Relaxed surfaces of MnNiF8 (Imm2)

Miller indices refer to the conventional cell with roughly a = 6.3 Å, b = 6.1 Å, c = 5.6 Å. A slab's termination, or an adsorbate's site, needn't be the most stable one. Unless it was free, the lattice is the bulk crystal's, which may come from another functional.

A (100) slab (64 F, 8 Mn and 8 Ni atoms), relaxed in r2SCAN+rVV10:
80
Lattice="5.5885 0 0 0 12.2546 0 0 0 27.3603" pbc="T T F"
F 5.375 5.931 7.193
F 5.375 12.058 7.192
F 3.322 3.065 7.643
F 3.322 9.192 7.644
F 1.225 1.165 8.716
F 1.225 7.292 8.717
F 1.173 4.719 8.883
Mn 0.076 6.037 8.872
F 1.173 10.846 8.882
Mn 0.076 12.164 8.871
F 4.24 1.194 8.989
F 4.24 7.321 8.99
Ni 4.227 3.002 9.087
F 4.216 4.811 9.15
Ni 4.227 9.129 9.088
F 4.216 10.938 9.149
F 2.74 2.961 10.322
F 5.475 2.967 10.26
F 2.74 9.088 10.322
F 5.475 9.095 10.26
F 0.101 0.015 10.797
F 0.101 6.143 10.797
F 2.58 0.013 10.861
F 2.58 6.14 10.862
Mn 2.871 3.043 12.139
F 1.393 4.305 12.088
F 4.013 4.295 12.056
Ni 1.407 6.108 12.101
Mn 2.871 9.171 12.139
F 1.393 10.432 12.088
F 4.013 10.422 12.056
Ni 1.407 12.235 12.1
F 1.395 1.782 12.183
F 4.022 1.795 12.155
F 1.395 7.909 12.184
F 4.022 7.922 12.156
F 2.577 12.199 13.35
F 0.019 6.08 13.376
F 2.578 6.072 13.35
F 0.018 12.207 13.375
F 2.813 3.111 13.985
F 5.372 3.119 14.01
F 2.813 9.239 13.985
F 5.372 9.246 14.01
Mn 0.077 0.02 15.221
F 1.227 1.269 15.205
F 4.189 1.282 15.176
Mn 0.077 6.148 15.221
F 1.227 7.396 15.205
F 4.189 7.409 15.177
Ni 4.201 3.083 15.259
F 1.219 4.896 15.305
F 4.187 4.886 15.272
Ni 4.201 9.21 15.26
F 1.219 11.023 15.304
F 4.187 11.014 15.272
F 5.375 3.05 16.499
F 5.374 9.178 16.499
F 2.895 3.048 16.563
F 2.895 9.176 16.564
F 5.535 0.102 17.038
F 5.535 6.23 17.039
F 2.681 0.096 17.1
F 2.681 6.224 17.101
F 1.421 4.38 18.21
F 1.421 10.508 18.211
Ni 1.433 0.062 18.273
Ni 1.433 6.189 18.273
F 1.446 1.87 18.37
F 1.446 7.997 18.371
Mn 2.871 3.154 18.488
F 3.967 4.472 18.478
Mn 2.871 9.281 18.489
F 3.967 10.599 18.479
F 4.019 1.899 18.644
F 4.019 8.026 18.645
F 0.528 -0.001 19.717
F 0.528 6.126 19.717
F 2.58 3.26 20.167
F 2.581 9.387 20.168

A (100) slab (64 F, 8 Mn and 8 Ni atoms), relaxed in r2SCAN+rVV10:
80
Lattice="5.5885 0 0 0 12.2546 0 0 0 27.3603" pbc="T T F"
F 5.352 0.112 7.189
F 5.353 6.24 7.189
F 3.386 3.073 7.628
F 3.387 9.2 7.628
F 1.207 4.899 8.738
F 1.207 11.026 8.739
F 1.197 1.346 8.829
F 1.197 7.474 8.83
Mn 0.076 0.051 8.866
Mn 0.076 6.178 8.866
F 4.227 4.919 9.043
F 4.226 11.046 9.043
F 4.223 1.297 9.132
Ni 4.225 3.108 9.104
F 4.223 7.424 9.132
Ni 4.225 9.235 9.104
F 2.727 3.124 10.315
F 5.449 3.133 10.289
F 2.727 9.252 10.315
F 5.449 9.26 10.289
F 0.104 6.117 10.799
F 0.104 12.245 10.799
F 2.58 6.119 10.861
F 2.58 12.246 10.861
Ni 1.408 0.012 12.1
F 1.393 1.815 12.107
F 4.014 1.829 12.061
Mn 2.868 3.076 12.138
F 4.017 4.324 12.124
Ni 1.408 6.139 12.099
F 1.393 7.942 12.107
F 4.014 7.956 12.061
Mn 2.868 9.203 12.138
F 4.017 10.451 12.123
F 1.394 4.337 12.167
F 1.394 10.464 12.167
F 2.581 0.034 13.348
F 2.581 6.161 13.348
F 0.018 0.03 13.379
F 0.018 6.158 13.379
F 2.813 3.033 13.981
F 5.375 3.03 14.012
F 2.813 9.161 13.981
F 5.375 9.157 14.012
F 1.222 4.867 15.237
F 4.189 4.854 15.193
Mn 0.074 6.115 15.222
F 1.222 10.995 15.237
F 4.189 10.981 15.193
Mn 0.074 12.242 15.222
F 1.22 1.235 15.299
F 4.187 1.249 15.253
Ni 4.202 3.052 15.261
F 1.22 7.362 15.299
F 4.188 7.376 15.253
Ni 4.202 9.179 15.261
F 5.374 3.072 16.5
F 5.374 9.199 16.5
F 2.898 3.074 16.562
F 2.898 9.201 16.562
F 5.521 6.067 17.045
F 5.521 12.194 17.045
F 2.655 6.058 17.071
F 2.655 12.185 17.071
F 1.429 1.767 18.228
F 1.429 7.894 18.228
F 1.432 4.272 18.317
Ni 1.431 6.083 18.256
F 1.432 10.399 18.317
Ni 1.431 12.21 18.256
F 3.991 1.717 18.531
Mn 2.87 3.013 18.495
F 3.991 7.845 18.531
Mn 2.87 9.14 18.495
F 4.001 4.292 18.622
F 4.001 10.419 18.622
F 0.592 6.118 19.732
F 0.592 12.245 19.732
F 2.558 2.951 20.171
F 2.558 9.079 20.171

A (110) slab (64 F, 8 Mn and 8 Ni atoms, net moment 4.2 μB), relaxed in r2SCAN+rVV10 with the first 44 atoms held:
80
Lattice="5.1936 0 0 -0.8198 9.4215 0 0 0 31.7582" pbc="T T F"
F 2.611 1.759 11.517
F 0.954 4.298 11.487
F -0.396 6.47 11.517
F 3.141 9.008 11.487
F -0.076 1.924 11.912
F 3.705 4.137 11.912
F 2.111 6.635 11.912
F 0.698 8.848 11.912
Mn 3.766 2.404 12.811
Mn 0.759 7.115 12.811
F 3.632 0.976 13.711
F 2.22 3.189 13.71
F 0.625 5.687 13.711
F 4.407 7.9 13.71
F 1.046 1.041 14.135
F 4.838 3.18 14.105
F 3.232 5.751 14.135
F 1.831 7.891 14.105
Ni 1.157 2.506 15
Ni 3.344 7.217 15
F 2.534 1.991 15.864
F 1.183 4.163 15.894
F -0.473 6.701 15.864
F 3.37 8.873 15.894
F 0.09 1.83 16.289
F 3.69 4.328 16.288
F 2.277 6.541 16.289
F 0.683 9.039 16.288
Mn 0.152 0.097 17.188
Mn 2.339 4.808 17.188
F 3.799 0.882 18.087
F 2.204 3.38 18.087
F 0.793 5.593 18.087
F 4.391 8.091 18.087
F 1.223 0.873 18.482
F 4.812 3.445 18.512
F 3.41 5.584 18.482
F 1.805 8.155 18.512
Ni 2.737 0.199 19.376
Ni -0.27 4.91 19.376
F 1.106 4.394 20.241
F 3.293 9.105 20.241
F 2.762 1.856 20.271
F -0.244 6.566 20.271
F 1.147 4.274 7.08
F 3.334 8.985 7.08
F 3.575 4.385 7.421
F 0.568 9.096 7.421
F -0.056 1.745 7.829
F 2.131 6.455 7.829
Mn 0.019 0.104 8.295
Mn 2.206 4.815 8.295
F 3.617 0.807 9.345
F 2.026 3.436 9.262
F 0.611 5.518 9.345
F 4.213 8.147 9.262
F 1.117 0.783 9.729
F 4.646 3.357 9.742
F 3.304 5.494 9.729
F 1.639 8.068 9.742
Ni 2.583 0.105 10.616
Ni 4.77 4.816 10.616
F 3.848 4.248 20.661
F 0.841 8.959 20.661
F 0.067 2 20.974
F 2.254 6.711 20.974
Mn 3.787 2.568 21.628
Mn 0.781 7.279 21.628
F 2.217 3.345 22.319
F 4.404 8.056 22.319
F 3.502 1.206 22.631
F 0.496 5.917 22.631
F 4.696 3.398 22.988
F 1.689 8.109 22.988
Ni 1.139 2.74 23.696
Ni 3.326 7.451 23.696
F 0.924 1.029 23.792
F 3.111 5.74 23.792
F 1.407 3.578 25.17
F 3.594 8.288 25.17

A (110) slab (64 F, 8 Mn and 8 Ni atoms, net moment 4 μB), relaxed in r2SCAN+rVV10:
80
Lattice="5.5885 0 0 0 8.7557 0 0 0 31.7878" pbc="T T F"
F 5.191 7.759 6.718
F 1.764 3.502 7.044
F 5.337 3.515 7.84
F 2.627 7.818 7.841
Ni 4.436 7.095 8.105
F 3.665 1.327 8.276
F 0.591 5.901 8.321
F 3.85 5.415 8.517
F 1.183 1.066 8.583
Mn 2.606 0.33 9.16
Mn 5.428 4.542 9.216
F 4.145 8.034 9.674
F 1.199 3.741 9.84
F 1.292 7.949 10.134
F 4.097 3.549 10.151
F 5.289 1.438 10.62
F 2.487 5.854 10.573
F 2.739 1.387 10.676
F 5.496 5.785 10.683
Ni 4.137 2.346 11.487
Ni 1.33 6.739 11.458
F 2.559 7.662 12.209
F 5.345 3.27 12.26
F 5.561 7.696 12.348
F 2.765 3.311 12.351
F 1.187 1.134 12.8
F 4.159 1.135 12.824
F 1.367 5.521 12.796
F 3.97 5.511 12.79
Mn 0.067 0.221 13.68
Mn 2.848 4.603 13.674
F 3.99 3.694 14.535
F 1.212 8.062 14.528
F 1.362 3.691 14.558
F 4.166 8.063 14.551
F 5.583 1.506 15.01
F 2.55 1.552 15.039
F 2.782 5.893 15.001
F 5.341 5.921 15.031
Ni 1.371 2.456 15.877
Ni 4.166 6.829 15.869
F 2.543 3.364 16.717
F 5.573 3.393 16.741
F 5.344 7.734 16.707
F 2.79 7.781 16.73
F 1.372 1.22 17.195
F 4.004 1.228 17.223
F 1.19 5.59 17.223
F 4.153 5.596 17.189
Mn 2.863 0.305 18.067
Mn 0.044 4.677 18.075
F 4.138 3.749 18.926
F 1.37 8.129 18.914
F 3.984 8.139 18.937
F 1.166 3.765 18.954
F 2.759 1.561 19.416
F 5.554 5.968 19.405
F 5.342 1.627 19.533
F 2.552 5.993 19.508
Ni 4.113 2.547 20.285
Ni 1.346 6.94 20.259
F 5.553 7.935 21.05
F 2.691 3.495 21.082
F 5.252 3.485 21.123
F 2.508 7.84 21.121
F 4.127 1.374 21.649
F 1.273 5.736 21.608
F 1.331 1.308 22.069
F 3.925 5.496 22.075
Mn 5.479 0.215 22.583
Mn 2.508 4.692 22.551
F 0.922 3.764 23.096
F 4.062 8.211 23.162
F 0.935 7.911 23.401
F 3.201 3.274 23.551
Ni 1.645 2.228 23.755
F 5.561 1.429 24.012
F 2.324 5.651 23.968
F 2.438 1.084 24.725
F 4.274 5.651 24.885

A (100) slab (96 F, 12 Mn and 12 Ni atoms), relaxed in r2SCAN+rVV10 with the first 40 atoms held:
120
Lattice="5.5885 0 0 0 12.2546 0 0 0 33.6149" pbc="T T F"
F 2.716 3.064 13.966
F 5.274 3.064 14.008
F 2.716 9.191 13.966
F 5.274 9.191 14.008
Mn 0 0 15.244
F 1.131 1.259 15.244
F 4.094 1.258 15.244
Ni 4.099 3.064 15.244
F 1.131 4.868 15.244
F 4.094 4.869 15.244
Mn 0 6.127 15.244
F 1.131 7.386 15.244
F 4.094 7.386 15.244
Ni 4.099 9.191 15.244
F 1.131 10.995 15.244
F 4.094 10.996 15.244
F 2.716 3.064 16.522
F 5.274 3.064 16.479
F 2.716 9.191 16.522
F 5.274 9.191 16.479
F 2.48 0 17.135
F 5.51 0 17.093
F 2.48 6.127 17.135
F 5.51 6.127 17.093
Ni 1.305 0 18.371
F 1.3 1.805 18.371
F 3.926 1.804 18.371
Mn 2.794 3.064 18.371
F 1.3 4.322 18.371
F 3.926 4.323 18.371
Ni 1.305 6.127 18.371
F 1.3 7.933 18.371
F 3.926 7.932 18.371
Mn 2.794 9.191 18.371
F 1.3 10.449 18.371
F 3.926 10.45 18.371
F 2.48 0 19.607
F 5.51 0 19.649
F 2.48 6.127 19.607
F 5.51 6.127 19.649
F 5.259 0.044 7.19
F 5.259 6.172 7.19
F 3.291 3.067 7.617
F 3.291 9.194 7.617
F 1.091 1.319 8.811
F 1.111 4.87 8.77
F 1.091 7.446 8.811
F 1.11 10.997 8.771
Mn 5.563 0.02 8.869
Mn 5.563 6.147 8.869
F 4.115 1.266 9.1
Ni 4.126 3.076 9.096
F 4.129 4.888 9.067
F 4.115 7.393 9.1
Ni 4.126 9.204 9.096
F 4.129 11.015 9.067
F 2.621 3.08 10.302
F 5.347 3.079 10.285
F 2.621 9.207 10.302
F 5.347 9.206 10.285
F 5.584 6.125 10.805
F 5.584 12.252 10.806
F 2.469 0 10.859
F 2.469 6.127 10.859
Ni 1.302 0.002 12.104
F 1.29 1.806 12.133
F 3.912 1.819 12.074
Mn 2.765 3.067 12.121
F 1.289 4.327 12.142
F 3.914 4.313 12.083
Ni 1.302 6.129 12.104
F 1.29 7.933 12.133
F 3.911 7.946 12.074
Mn 2.765 9.194 12.121
F 3.914 10.441 12.082
F 1.289 10.454 12.142
F 2.486 0.004 13.344
F 2.486 6.132 13.343
F 5.508 0.003 13.396
F 5.508 6.13 13.396
F 2.714 3.061 20.219
F 2.714 9.188 20.219
F 5.28 3.059 20.271
F 5.28 9.187 20.271
F 1.117 1.245 21.54
F 4.084 1.258 21.482
Ni 4.097 3.062 21.511
F 1.12 4.878 21.532
F 4.083 4.864 21.473
Mn 5.559 6.124 21.494
F 1.117 7.372 21.541
F 4.084 7.385 21.482
Ni 4.097 9.189 21.511
F 1.12 11.005 21.532
F 4.084 10.992 21.473
Mn 5.559 12.251 21.494
F 2.789 3.066 22.809
F 5.263 3.064 22.756
F 2.789 9.193 22.81
F 5.263 9.191 22.756
F 2.553 6.112 23.33
F 5.415 6.111 23.313
F 2.553 12.239 23.33
F 5.415 12.238 23.313
F 1.321 1.798 24.515
F 1.335 4.303 24.547
Ni 1.332 6.115 24.519
F 1.321 7.925 24.515
F 1.335 10.431 24.548
Ni 1.332 12.242 24.519
Mn 2.769 3.044 24.746
Mn 2.769 9.171 24.746
F 3.885 1.745 24.804
F 3.904 4.322 24.844
F 3.885 7.872 24.804
F 3.905 10.449 24.845
F 0.497 6.124 25.998
F 0.496 12.252 25.997
F 2.465 3.02 26.425
F 2.465 9.146 26.425
